Relaxed structures from a DFT study of the Si vacancy at the 90° Shockley partial in Si (Fd-3m)

They can include metastable forms and reference structures, such as a clean host or a free molecule. Learned potentials proposed many of the starting structures, and made any amorphous part.

The defect in the dipole's cell (Si575, charge -1, net moment 1 μB), relaxed in r2SCAN:
575
Lattice="18.8602 -18.9094 0.0129 21.0645 18.9094 -0.0214 0 0 15.3992" pbc="T T T"
Si 19.631 -16.151 0.034
Si 21.821 -15.351 0.028
Si 15.058 -13.004 0.026
Si 21.733 -12.993 0.017
Si 17.281 -12.207 0.024
Si 23.919 -12.164 0.01
Si 10.549 -9.869 0.023
Si 17.259 -9.839 0.016
Si 19.485 -9.053 0.01
Si 19.524 -6.69 0.007
Si 8.256 -5.885 0.016
Si 15.072 -5.894 0.005
Si 34.734 -3.571 0.039
Si 8.181 -3.512 0.005
Si 15.175 -3.527 0.001
Si 21.873 -3.541 -0.002
Si 3.666 -2.76 0.031
Si 17.452 -2.752 -0.001
Si 17.761 -0.403 0.008
Si 20.276 2.749 0
Si 33.988 2.71 0.039
Si 7.339 2.79 0.004
Si 13.749 2.897 0.012
Si 22.53 3.538 0
Si 36.204 3.539 0.021
Si 15.959 3.611 0.001
Si 29.382 5.786 0.031
Si 16.015 5.948 0.003
Si 22.626 5.898 0.001
Si 31.611 6.639 0.012
Si 18.226 6.717 -0.001
Si 24.873 6.668 0.006
Si 24.895 9.037 0.006
Si 18.24 9.065 0.005
Si 13.835 9.848 0.016
Si 27.131 9.819 0.02
Si 20.45 9.853 0
Si 13.793 12.186 0.042
Si 20.408 12.21 0.005
Si 27.1 12.197 0.008
Si 15.979 12.99 0.016
Si 22.62 12.994 0.004
Si 22.519 15.353 0.008
Si 18.049 16.15 0.023
Si 3.331 -0.401 0.095
Si 36.538 -0.411 0.074
Si 34.242 0.344 0.087
Si 1.06 0.394 0.054
Si 7.626 0.427 0.079
Si 29.387 3.375 0.053
Si 13.356 0.614 0.259
Si 11.14 0.616 1.254
Si 11.721 -3.424 1.808
Si 28.018 -0.501 1.812
Si 23.378 0.379 1.84
Si 10.581 2.868 1.758
Si 18.418 -12.987 1.946
Si 25.023 -12.958 1.921
Si 20.627 -12.197 1.939
Si 13.901 -9.849 1.937
Si 20.6 -9.839 1.931
Si 27.186 -9.813 1.894
Si 16.139 -9.053 1.943
Si 29.402 -9.081 1.91
Si 9.432 -9.045 1.95
Si 22.809 -9.039 1.927
Si 29.389 -6.759 1.901
Si 16.174 -6.678 1.941
Si 22.849 -6.687 1.92
Si 9.434 -6.639 1.936
Si 18.422 -5.901 1.933
Si 25.068 -5.905 1.905
Si 31.537 -5.879 1.947
Si 11.687 -5.824 1.872
Si 25.192 -3.553 1.898
Si 18.533 -3.537 1.933
Si 31.44 -3.511 1.917
Si 27.429 -2.807 1.897
Si 14.062 -2.698 1.905
Si 20.788 -2.748 1.917
Si 21.091 -0.399 1.901
Si 37.671 0.407 1.945
Si 23.651 2.732 1.908
Si 4.071 2.761 1.942
Si 16.975 2.76 1.929
Si 19.204 3.549 1.925
Si 25.949 3.47 1.903
Si 6.224 3.608 1.908
Si 12.715 3.733 1.916
Si 26.003 5.85 1.916
Si 32.739 5.836 1.941
Si 19.3 5.906 1.923
Si 12.735 6.04 1.922
Si 21.526 6.697 1.923
Si 8.341 6.772 1.856
Si 14.947 6.752 1.926
Si 28.273 9.013 1.941
Si 14.942 9.082 1.932
Si 21.553 9.058 1.926
Si 23.78 9.842 1.927
Si 17.142 9.863 1.927
Si 17.094 12.208 1.93
Si 23.748 12.208 1.93
Si 19.29 12.997 1.929
Si 25.973 13.004 1.932
Si 19.183 15.349 1.93
Si 21.373 16.145 1.929
Si 21.049 18.503 1.944
Si 16.31 -16.141 1.962
Si 18.514 -15.344 1.958
Si 13.909 -12.235 1.952
Si 4.824 -3.537 1.958
Si 33.621 -2.76 1.963
Si 7.05 -2.708 1.962
Si 32.983 -0.47 1.967
Si 14.539 -0.37 2.006
Si 4.466 0.412 2.013
Si 16.76 0.405 1.953
Si 30.512 2.576 2.015
Si 32.778 3.442 1.958
Si 28.266 6.607 1.958
Si 6.782 -0.341 2.113
Si 30.418 0.19 2.363
Si 11.236 -0.341 3.465
Si 26.723 0.323 3.655
Si 9.469 3.684 3.693
Si 23.892 -9.849 3.849
Si 26.091 -9.066 3.829
Si 26.1 -6.738 3.835
Si 12.794 -6.627 3.829
Si 28.315 -6.038 3.838
Si 21.76 -5.897 3.842
Si 28.344 -3.732 3.84
Si 21.882 -3.54 3.831
Si 24.119 -2.755 3.813
Si 10.658 -2.648 3.755
Si 24.44 -0.411 3.756
Si 36.568 -0.402 3.836
Si 34.272 0.375 3.784
Si 20.289 2.75 3.844
Si 27.049 2.668 3.845
Si 13.69 2.785 3.821
Si 22.544 3.534 3.83
Si 15.907 3.559 3.848
Si 15.992 5.913 3.847
Si 22.637 5.899 3.84
Si 9.45 6.011 3.757
Si 18.208 6.695 3.845
Si 24.887 6.672 3.836
Si 11.642 6.781 3.842
Si 18.23 9.047 3.845
Si 11.634 9.103 3.841
Si 24.913 9.051 3.845
Si 20.44 9.842 3.85
Si 13.836 9.872 3.843
Si 13.797 12.212 3.842
Si 18.067 16.156 3.846
Si 19.639 -16.145 3.883
Si 21.827 -15.343 3.878
Si 15.072 -12.996 3.874
Si 21.731 -12.991 3.865
Si 17.294 -12.203 3.872
Si 23.924 -12.193 3.856
Si 10.549 -9.866 3.874
Si 17.269 -9.839 3.863
Si 19.494 -9.053 3.857
Si 12.778 -9.027 3.855
Si 19.533 -6.692 3.85
Si 15.058 -5.865 3.863
Si 8.319 -5.805 3.869
Si 34.754 -3.567 3.865
Si 15.135 -3.489 3.866
Si 8.306 -3.389 3.86
Si 3.642 -2.767 3.873
Si 17.432 -2.738 3.858
Si 3.317 -0.406 3.883
Si 17.745 -0.389 3.911
Si 1.079 0.403 3.865
Si 13.437 0.427 3.897
Si 20.023 0.397 3.853
Si 34.004 2.737 3.872
Si 7.294 2.893 3.858
Si 29.384 3.362 3.947
Si 36.222 3.55 3.865
Si 29.381 5.782 3.902
Si 31.615 6.642 3.87
Si 27.153 9.851 3.855
Si 20.4 12.199 3.851
Si 27.143 12.246 3.851
Si 15.988 12.995 3.851
Si 22.61 12.985 3.852
Si 22.503 15.343 3.851
Si 30.469 -2.849 3.988
Si 7.696 0.601 4.129
Si 29.984 -0.606 4.598
Si 9.904 0.606 5.127
Si 27.748 -0.604 5.518
Si 10.446 2.851 5.626
Si 27.194 -9.828 5.75
Si 11.71 -3.431 5.742
Si 27.32 -2.886 5.743
Si 23.387 0.391 5.708
Si 25.912 3.501 5.749
Si 12.661 3.586 5.748
Si 8.356 6.747 5.708
Si 16.302 -16.147 5.815
Si 18.509 -15.353 5.811
Si 18.414 -12.993 5.8
Si 25.021 -12.945 5.794
Si 13.943 -12.2 5.799
Si 20.622 -12.205 5.793
Si 13.917 -9.825 5.779
Si 20.59 -9.848 5.785
Si 22.798 -9.056 5.774
Si 29.4 -9.063 5.782
Si 9.429 -9.046 5.798
Si 16.153 -9.042 5.785
Si 16.187 -6.675 5.777
Si 22.824 -6.708 5.771
Si 29.399 -6.742 5.785
Si 9.431 -6.645 5.793
Si 31.601 -5.988 5.82
Si 18.433 -5.899 5.774
Si 25.035 -5.937 5.759
Si 11.68 -5.829 5.768
Si 4.809 -3.554 5.788
Si 25.109 -3.599 5.756
Si 18.549 -3.539 5.767
Si 33.705 -2.778 5.809
Si 7.019 -2.71 5.777
Si 14.022 -2.692 5.815
Si 20.805 -2.746 5.757
Si 21.123 -0.399 5.754
Si 33.451 -0.411 5.805
Si 4.304 0.405 5.836
Si 16.605 0.411 5.834
Si 37.691 0.402 5.757
Si 23.632 2.744 5.758
Si 4.073 2.771 5.791
Si 16.963 2.755 5.774
Si 19.2 3.542 5.764
Si 32.864 3.519 5.82
Si 6.232 3.628 5.803
Si 12.703 5.933 5.751
Si 19.298 5.902 5.768
Si 25.988 5.873 5.766
Si 32.786 5.89 5.795
Si 28.245 6.64 5.796
Si 14.911 6.716 5.764
Si 21.528 6.687 5.765
Si 21.553 9.049 5.77
Si 28.263 9.033 5.784
Si 14.922 9.063 5.765
Si 17.133 9.833 5.766
Si 23.78 9.83 5.771
Si 17.097 12.178 5.761
Si 23.743 12.197 5.772
Si 19.289 12.993 5.773
Si 25.966 12.99 5.775
Si 19.188 15.35 5.771
Si 21.382 16.146 5.776
Si 21.092 18.511 5.773
Si 31.581 -3.667 5.859
Si 6.517 -0.374 5.89
Si 14.279 -0.332 5.941
Si 30.651 2.669 5.905
Si 31.274 0.374 6.245
Si 9.807 -0.373 7.316
Si 26.785 0.33 7.516
Si 10.404 -2.681 7.6
Si 24.47 -0.409 7.618
Si 9.463 3.672 7.586
Si 9.441 5.995 7.635
Si 19.636 -16.15 7.738
Si 21.824 -15.349 7.73
Si 15.071 -12.993 7.731
Si 21.735 -12.992 7.718
Si 17.292 -12.2 7.727
Si 23.921 -12.163 7.711
Si 10.548 -9.863 7.727
Si 17.263 -9.834 7.717
Si 23.898 -9.821 7.702
Si 12.785 -9.049 7.706
Si 19.488 -9.049 7.71
Si 26.105 -9.04 7.675
Si 12.816 -6.663 7.679
Si 19.522 -6.688 7.705
Si 26.128 -6.7 7.684
Si 8.254 -5.885 7.717
Si 15.073 -5.892 7.704
Si 21.75 -5.899 7.696
Si 28.34 -5.933 7.703
Si 28.388 -3.588 7.707
Si 34.803 -3.631 7.702
Si 8.178 -3.511 7.706
Si 15.176 -3.525 7.699
Si 21.862 -3.539 7.692
Si 3.665 -2.762 7.729
Si 17.454 -2.75 7.692
Si 24.098 -2.751 7.677
Si 17.767 -0.401 7.695
Si 36.723 -0.407 7.719
Si 20.016 0.398 7.664
Si 34.519 0.375 7.704
Si 27.035 2.689 7.659
Si 7.337 2.788 7.704
Si 20.277 2.75 7.691
Si 13.75 2.896 7.709
Si 22.53 3.537 7.685
Si 15.959 3.614 7.694
Si 36.224 3.552 7.731
Si 29.364 5.826 7.724
Si 22.625 5.897 7.693
Si 16.014 5.954 7.692
Si 31.61 6.646 7.716
Si 11.646 6.738 7.673
Si 18.228 6.717 7.693
Si 24.872 6.666 7.695
Si 24.893 9.036 7.7
Si 11.642 9.059 7.676
Si 18.24 9.064 7.695
Si 13.848 9.825 7.707
Si 27.13 9.817 7.713
Si 20.451 9.85 7.696
Si 13.823 12.155 7.732
Si 20.408 12.207 7.699
Si 27.098 12.197 7.705
Si 16.015 12.944 7.693
Si 22.62 12.992 7.7
Si 22.519 15.352 7.703
Si 18.097 16.137 7.708
Si 30.6 -2.853 7.822
Si 3.334 -0.401 7.798
Si 1.067 0.395 7.762
Si 7.619 0.425 7.781
Si 34.017 2.711 7.751
Si 29.34 3.432 7.75
Si 13.36 0.613 7.958
Si 31.151 -0.624 8.39
Si 11.143 0.614 8.952
Si 33.324 -0.613 9.447
Si 11.722 -3.422 9.507
Si 23.327 0.39 9.542
Si 10.583 2.865 9.457
Si 18.417 -12.991 9.65
Si 25.02 -12.964 9.622
Si 20.624 -12.2 9.641
Si 13.891 -9.863 9.638
Si 20.594 -9.843 9.632
Si 27.183 -9.826 9.596
Si 16.13 -9.062 9.643
Si 29.401 -9.103 9.611
Si 22.802 -9.044 9.628
Si 29.395 -6.785 9.612
Si 16.167 -6.685 9.64
Si 22.833 -6.693 9.621
Si 9.433 -6.638 9.637
Si 18.414 -5.905 9.631
Si 25.047 -5.912 9.609
Si 11.687 -5.822 9.573
Si 25.141 -3.56 9.605
Si 18.523 -3.54 9.63
Si 33.741 -2.906 9.646
Si 27.356 -2.791 9.631
Si 14.065 -2.697 9.605
Si 20.774 -2.749 9.613
Si 21.059 -0.397 9.597
Si 27.611 -0.433 9.556
Si 16.773 0.407 9.649
Si 23.63 2.739 9.606
Si 4.069 2.757 9.645
Si 16.978 2.764 9.626
Si 19.209 3.549 9.624
Si 25.921 3.487 9.606
Si 6.222 3.602 9.609
Si 12.717 3.729 9.615
Si 32.717 5.796 9.639
Si 19.3 5.908 9.623
Si 25.992 5.863 9.616
Si 12.738 6.035 9.62
Si 14.952 6.742 9.624
Si 21.529 6.694 9.622
Si 8.339 6.762 9.556
Si 28.266 9.022 9.641
Si 14.951 9.069 9.632
Si 21.551 9.056 9.626
Si 17.151 9.849 9.626
Si 23.779 9.838 9.627
Si 17.11 12.191 9.632
Si 23.744 12.206 9.631
Si 19.3 12.99 9.631
Si 25.971 13.001 9.633
Si 19.199 15.341 9.634
Si 21.384 16.142 9.633
Si 16.314 -16.148 9.671
Si 18.516 -15.349 9.663
Si 13.891 -12.256 9.652
Si 9.429 -9.043 9.653
Si 31.589 -6.027 9.693
Si 31.57 -3.709 9.744
Si 4.819 -3.54 9.66
Si 7.045 -2.709 9.664
Si 14.548 -0.369 9.703
Si 4.453 0.408 9.725
Si 37.686 0.399 9.679
Si 30.378 2.646 9.738
Si 32.727 3.381 9.659
Si 28.254 6.621 9.665
Si 21.06 18.5 9.663
Si 6.774 -0.343 9.818
Si 29.798 0.341 9.995
Si 11.241 -0.341 11.163
Si 26.511 0.369 11.445
Si 9.469 3.679 11.392
Si 23.884 -9.858 11.549
Si 26.083 -9.079 11.527
Si 26.085 -6.753 11.531
Si 12.792 -6.633 11.529
Si 28.297 -6.054 11.529
Si 21.743 -5.906 11.544
Si 28.323 -3.749 11.531
Si 21.849 -3.55 11.535
Si 24.072 -2.76 11.523
Si 10.659 -2.647 11.455
Si 24.301 -0.406 11.501
Si 36.51 -0.419 11.544
Si 34.184 0.314 11.495
Si 13.693 2.785 11.522
Si 20.288 2.75 11.549
Si 22.542 3.534 11.542
Si 15.911 3.559 11.55
Si 22.636 5.899 11.546
Si 9.45 6.003 11.457
Si 24.886 6.672 11.547
Si 11.643 6.768 11.541
Si 11.637 9.086 11.543
Si 24.91 9.05 11.55
Si 19.635 -16.152 11.589
Si 21.822 -15.349 11.581
Si 15.052 -13.022 11.573
Si 21.727 -12.998 11.567
Si 17.277 -12.22 11.571
Si 23.919 -12.201 11.556
Si 10.544 -9.88 11.573
Si 17.257 -9.854 11.563
Si 19.482 -9.063 11.557
Si 12.771 -9.035 11.555
Si 19.519 -6.702 11.551
Si 15.055 -5.869 11.564
Si 8.318 -5.805 11.57
Si 34.802 -3.618 11.598
Si 15.135 -3.49 11.567
Si 8.305 -3.389 11.56
Si 3.638 -2.77 11.58
Si 17.431 -2.738 11.56
Si 3.301 -0.411 11.601
Si 17.746 -0.388 11.616
Si 1.054 0.394 11.599
Si 13.443 0.427 11.596
Si 20.026 0.397 11.569
Si 26.993 2.692 11.561
Si 33.962 2.685 11.567
Si 7.294 2.889 11.559
Si 36.188 3.52 11.561
Si 29.352 5.793 11.62
Si 15.995 5.913 11.552
Si 31.598 6.621 11.571
Si 18.21 6.697 11.55
Si 18.229 9.051 11.556
Si 13.852 9.819 11.564
Si 20.44 9.841 11.555
Si 27.151 9.85 11.562
Si 13.83 12.14 11.593
Si 20.398 12.199 11.561
Si 27.142 12.245 11.554
Si 16.008 12.954 11.565
Si 22.608 12.984 11.557
Si 22.498 15.342 11.562
Si 18.088 16.148 11.558
Si 30.458 -2.894 11.658
Si 29.329 3.391 11.704
Si 7.699 0.598 11.83
Si 29.905 -0.644 12.152
Si 9.908 0.605 12.825
Si 27.708 -0.635 13.161
Si 10.447 2.85 13.326
Si 27.19 -9.835 13.447
Si 25.081 -3.617 13.447
Si 11.711 -3.432 13.441
Si 27.282 -2.91 13.428
Si 12.662 3.585 13.449
Si 8.353 6.743 13.407
Si 16.279 -16.162 13.512
Si 18.49 -15.366 13.508
Si 18.402 -13.005 13.499
Si 25.019 -12.949 13.494
Si 13.913 -12.232 13.494
Si 20.612 -12.215 13.492
Si 20.582 -9.858 13.484
Si 13.904 -9.848 13.477
Si 16.141 -9.056 13.485
Si 22.789 -9.066 13.473
Si 29.396 -9.075 13.475
Si 9.428 -9.05 13.497
Si 29.39 -6.758 13.473
Si 16.18 -6.685 13.478
Si 22.812 -6.72 13.469
Si 9.432 -6.647 13.491
Si 25.019 -5.951 13.454
Si 31.583 -5.99 13.515
Si 18.426 -5.905 13.476
Si 11.68 -5.831 13.467
Si 4.809 -3.555 13.492
Si 18.543 -3.545 13.473
Si 33.671 -2.81 13.492
Si 7.02 -2.711 13.478
Si 14.023 -2.692 13.515
Si 20.797 -2.75 13.47
Si 33.281 -0.476 13.52
Si 21.108 -0.402 13.49
Si 4.309 0.404 13.538
Si 16.607 0.411 13.54
Si 23.364 0.392 13.48
Si 37.58 0.377 13.502
Si 23.628 2.745 13.478
Si 4.074 2.769 13.492
Si 16.964 2.755 13.478
Si 32.796 3.442 13.512
Si 19.201 3.541 13.471
Si 25.906 3.503 13.487
Si 6.232 3.626 13.503
Si 32.754 5.832 13.49
Si 12.704 5.931 13.454
Si 19.299 5.902 13.473
Si 25.987 5.874 13.483
Si 28.243 6.641 13.521
Si 14.914 6.705 13.478
Si 21.528 6.687 13.471
Si 14.927 9.048 13.493
Si 21.552 9.049 13.475
Si 28.262 9.033 13.495
Si 17.132 9.838 13.484
Si 23.78 9.83 13.476
Si 17.091 12.187 13.498
Si 23.743 12.196 13.477
Si 19.283 12.998 13.486
Si 25.966 12.989 13.478
Si 19.177 15.356 13.496
Si 21.372 16.147 13.492
Si 21.023 18.505 13.501
Si 31.53 -3.668 13.568
Si 6.52 -0.376 13.592
Si 14.28 -0.331 13.643
Si 30.599 2.5 13.601
Si 31.044 0.084 14.024
Si 9.812 -0.373 15.013
Si 26.935 0.283 15.246
Si 28.435 -3.589 15.348
Si 10.406 -2.682 15.299
Si 30.52 -2.528 15.342
Si 24.556 -0.424 15.342
Si 9.465 3.675 15.285
Si 9.441 5.998 15.335
Si 23.897 -9.823 15.4
Si 12.784 -9.053 15.402
Si 26.103 -9.039 15.37
Si 12.815 -6.666 15.377
Si 26.129 -6.7 15.373
Si 21.754 -5.901 15.398
Si 28.337 -5.93 15.38
Si 24.114 -2.756 15.383
Si 20.006 0.398 15.388
Si 27.077 2.657 15.37
Si 11.645 6.742 15.374
Si 11.638 9.065 15.377
